Relaxed structures: Ag2HgSiS4

In Ag2HgSiS4, one Hg atom in 4 was replaced by Ga, In or Au. All runs used one cell of 32 atoms, in which the atoms and the lattice relaxed.

Ag2HgSiS4 (Pmn21), relaxed in r2SCAN:
{"group": "Pmn2_1", "cell": {"a": 7.667, "b": 7.038, "c": 6.636}, "sites": [["Ag", "4b", 0.2415, 0.8295, 0.0015], ["Hg", "2a", 0, 0.6327, 0.4876], ["S", "2a", 0, 0.3147, 0.3053], ["S", "2a", 0, 0.6091, 0.8744], ["S", "4b", 0.2251, 0.1732, 0.8794], ["Si", "2a", 0, 0.3246, 0.9841]]}

Ga substituting for Hg in Ag2HgSiS4 (Pmn21), 1 in 4, relaxed in r2SCAN:
32
Lattice="0 -6.9384 6.5444 0 6.8888 6.4904 -7.8051 -0.0248 6.5174" pbc="T T T"
Ag -1.707 0.87 3.116
Hg 0 -1.553 3.676
S -2.787 -1.032 4.351
S 0 -4.311 4.542
S 0 2.269 4.452
Ag -6.009 -1.362 6.471
Hg -3.854 2.527 6.463
Si 0 -4.782 6.588
Ag -1.65 -1.306 6.6
Si 0 2.277 6.666
S -1.774 -5.807 7.181
S -6.031 1.106 7.154
S -1.729 1.166 7.254
S 0 4.185 7.517
S 0 -2.862 7.618
S -3.874 -2.18 7.748
Ag -6.098 0.846 9.633
Ag -1.771 1.254 9.806
Si -4.089 4.551 9.833
Ga 0 -2.656 9.93
Si -3.716 -2.362 9.86
S -1.827 -1.377 10.448
S -4.016 2.518 10.436
S -5.978 5.536 10.421
S -3.789 -4.395 10.463
S -5.018 -1.057 10.869
Ag -1.796 -1.387 12.989
Hg -3.951 2.502 12.981
Ag -6.155 -1.33 13.117
S -6.077 1.141 13.772
S -3.931 -2.205 14.265
Ag -6.034 1.229 16.323

Ga substituting for Hg in Ag2HgSiS4 (Pmn21), 1 in 4, relaxed in PBEsol:
32
Lattice="0 -6.9396 6.4875 0 6.8506 6.3923 -7.6848 -0.0445 6.4399" pbc="T T T"
Ag -1.973 1.257 3.133
Hg 0 -1.903 3.913
S -2.511 -0.985 4.118
S 0 2.225 4.355
S 0 -4.531 4.49
Ag -1.581 -1.287 6.448
Hg -3.857 2.454 6.425
Ag -5.903 -1.429 6.451
Si 0 -4.858 6.574
Si 0 2.278 6.57
S -5.917 1.007 7.141
S -1.728 1.131 7.136
S -1.768 -5.888 7.189
S 0 -2.881 7.512
S 0 4.164 7.49
S -3.747 -2.17 7.575
Ag -1.703 1.036 9.621
Ag -5.712 1.212 9.573
Si -3.739 -2.328 9.703
Si -3.946 4.567 9.655
Ga 0 -2.659 9.833
S -3.737 2.557 10.321
S -3.947 -4.338 10.368
S -1.864 -1.393 10.4
S -5.821 5.502 10.352
S -5.174 -1.029 10.558
Ag -1.782 -1.474 12.891
Ag -6.104 -1.332 12.888
Hg -3.828 2.41 12.865
S -5.956 1.087 13.576
S -3.938 -2.215 14.015
Ag -5.982 0.991 16.061

In substituting for Hg in Ag2HgSiS4 (Pmn21), 1 in 4, relaxed in r2SCAN:
32
Lattice="0 -6.9596 6.599 0 7.0066 6.6488 -7.8227 0.0235 6.6239" pbc="T T T"
Ag -2.003 1.236 3.31
Hg 0 -2.512 3.418
S -2.139 -1.202 4.105
S 0 2.248 4.571
Ag -5.922 -1.216 6.633
Ag -1.869 -1.209 6.622
Si 0 -4.739 6.69
Si 0 2.287 6.716
Hg -3.929 2.552 6.73
S -1.745 -5.769 7.403
S -6.078 1.214 7.428
S -1.743 1.23 7.394
S 0 4.282 7.448
S 0 -2.737 7.451
S -3.901 -2.174 7.903
S -3.921 4.809 7.928
Ag -5.82 1.26 9.934
Ag -2.014 1.286 9.893
Si -3.958 -2.232 10.036
In 0 -2.352 10.08
Si -3.865 4.751 10.061
S -5.683 -1.179 10.729
S -3.912 -4.238 10.751
S -2.269 -1.13 10.759
S -3.91 2.745 10.776
S -5.553 5.853 10.784
S 0 2.179 11.212
Ag -5.953 -1.185 13.246
Ag -1.901 -1.193 13.257
Hg -3.894 2.576 13.354
S -6.08 1.254 14.018
Ag -5.809 1.309 16.517

In substituting for Hg in Ag2HgSiS4 (Pmn21), 1 in 4, relaxed in PBEsol:
32
Lattice="0 -6.8325 6.5293 0 6.8727 6.5722 -7.7873 0.0201 6.5508" pbc="T T T"
Ag -1.977 1.227 3.268
Hg 0 -2.462 3.377
S -2.112 -1.162 4.08
S 0 2.167 4.501
Si 0 -4.65 6.617
Ag -5.888 -1.207 6.557
Ag -1.883 -1.201 6.552
Hg -3.906 2.491 6.646
Si 0 2.236 6.651
S -1.75 -5.677 7.337
S -1.75 1.186 7.336
S 0 -2.635 7.355
S -6.037 1.175 7.358
S 0 4.246 7.364
S -3.889 -2.113 7.788
S -3.899 4.74 7.809
Ag -5.81 1.247 9.819
Ag -1.996 1.263 9.789
Si -3.946 -2.194 9.927
Si -3.841 4.658 9.948
In 0 -2.304 9.972
S -3.893 -4.214 10.625
S -5.675 -1.141 10.63
S -3.895 2.639 10.646
S -2.254 -1.093 10.66
S -5.533 5.76 10.681
S 0 2.108 11.055
Ag -5.905 -1.181 13.103
Ag -1.899 -1.187 13.107
Hg -3.881 2.511 13.197
S -6.037 1.206 13.886
Ag -5.792 1.283 16.34

In substituting for Hg in Ag2HgSiS4 (Pmn21), 1 in 4, relaxed in HSE06:
32
Lattice="0 -7.015 6.5988 0 7.0618 6.6479 -7.8443 0.0234 6.6234" pbc="T T T"
Ag -2.001 1.229 3.318
Hg 0 -2.547 3.404
S -2.132 -1.241 4.087
S 0 -4.836 4.552
S 0 2.279 4.576
Ag -5.929 -1.2 6.648
Ag -1.888 -1.194 6.632
Si 0 -4.753 6.683
Si 0 2.317 6.72
Hg -3.933 2.579 6.727
S -1.749 -5.782 7.385
S 0 -2.755 7.444
S -6.096 1.256 7.41
S -1.748 1.267 7.39
S 0 4.313 7.448
S -3.915 -2.217 7.902
S -3.929 4.821 7.926
Ag -5.843 1.252 9.941
Ag -2.019 1.265 9.918
Si -3.977 -2.266 10.035
In 0 -2.384 10.077
Si -3.867 4.772 10.059
S -5.712 -1.218 10.711
S -2.284 -1.169 10.748
S -3.924 -4.269 10.757
S -3.92 2.77 10.781
S -5.56 5.87 10.773
Ag -5.956 -1.171 13.256
Ag -1.915 -1.177 13.271
Hg -3.911 2.602 13.351
S -6.097 1.29 14.014
Ag -5.825 1.289 16.541

Au substituting for Hg in Ag2HgSiS4 (Pmn21), 1 in 4, relaxed in r2SCAN:
32
Lattice="0.0096 -6.9317 6.6492 -0.0059 6.9723 6.691 -7.6481 0.029 6.668" pbc="T T T"
Ag -1.939 1.388 3.254
Hg -0.015 -2.376 3.471
S -2.143 -1.07 4.151
S -0.007 -4.682 4.595
Ag -5.822 -1.185 6.535
Si -0.003 -4.656 6.719
Ag -1.882 -1.154 6.669
Hg -3.803 2.622 6.748
Si -0.009 2.294 6.905
S -1.733 -5.733 7.401
S -5.93 1.227 7.415
S 0 -2.661 7.497
S -1.749 1.245 7.573
S -0.015 4.306 7.574
S -3.875 -2.105 7.976
S -3.795 4.846 7.998
Ag -5.654 1.382 9.916
Si -3.807 -2.165 10.119
Ag -1.991 1.124 10.106
Si -3.858 4.792 10.14
S -1.998 -1.291 10.732
S -3.877 -4.189 10.832
S -5.522 -1.064 10.821
S -5.674 5.658 10.755
S -3.768 2.776 10.867
S -7.633 2.077 11.458
Ag -1.84 -1.175 13.2
Ag -5.767 -1.117 13.336
Hg -3.866 2.636 13.438
S -5.924 1.271 14.256
Au -7.621 -3.209 16.444
Ag -5.687 1.146 16.791

Au substituting for Hg in Ag2HgSiS4 (Pmn21), 1 in 4, relaxed in PBEsol:
32
Lattice="-0.004 -6.7977 6.5918 0.0034 6.8126 6.6073 -7.608 0.0034 6.5999" pbc="T T T"
Ag -1.933 1.364 3.214
Hg -0.002 -2.318 3.459
S -2.129 -1.042 4.12
S -0.006 -4.609 4.543
S -0.014 2.007 4.709
Ag -5.777 -1.204 6.479
Ag -1.895 -1.158 6.576
Si -0.007 -4.556 6.677
Hg -3.779 2.521 6.668
Si -0.004 2.235 6.83
S -1.737 -5.643 7.359
S -0.008 -2.549 7.428
S -5.88 1.16 7.369
S -1.743 1.179 7.506
S -0.001 4.254 7.504
S -3.846 -2.067 7.867
S -3.768 4.74 7.876
Au -0.022 -3.051 9.727
Ag -5.712 1.383 9.816
Si -3.788 -2.16 10.013
Ag -1.915 1.064 9.986
Si -3.828 4.644 10.022
S -1.95 -1.312 10.644
S -3.886 -4.188 10.721
S -5.487 -1.028 10.719
S -3.739 2.613 10.723
S -5.663 5.494 10.652
Ag -1.84 -1.195 13.08
Ag -5.727 -1.157 13.175
Hg -3.836 2.528 13.261
S -5.871 1.183 14.1
Ag -5.698 1.07 16.58

Au substituting for Hg in Ag2HgSiS4 (Pmn21), 1 in 4, relaxed in HSE06:
32
Lattice="0.0344 -6.9874 6.6695 -0.037 6.9693 6.6501 -7.7148 0.0303 6.6612" pbc="T T T"
Ag -1.864 1.391 3.286
Hg -0.05 -2.458 3.458
S -2.168 -1.115 4.144
S -0.011 -4.724 4.624
Ag -5.881 -1.151 6.574
Si 0.007 -4.668 6.75
Ag -1.912 -1.198 6.687
Hg -3.861 2.597 6.693
Si -0.027 2.297 6.869
S -1.732 -5.724 7.444
S -6.012 1.272 7.418
S -1.776 1.246 7.494
S -0.062 4.305 7.539
S -3.924 -2.159 7.969
S -3.862 4.797 7.955
Ag -5.685 1.256 9.946
Ag -2.007 1.056 10.037
Si -3.865 -2.245 10.112
Si -3.898 4.729 10.087
S -2.078 -1.347 10.738
S -5.727 5.609 10.722
S -3.893 -4.278 10.811
S -5.602 -1.179 10.803
S -3.802 2.731 10.837
S -7.672 2.174 11.406
Ag -1.884 -1.183 13.216
Ag -5.781 -1.116 13.327
Hg -3.907 2.596 13.405
S -7.688 -2.637 14.155
S -6.006 1.282 14.214
Au -7.52 -3.107 16.467
Ag -5.804 1.067 16.761
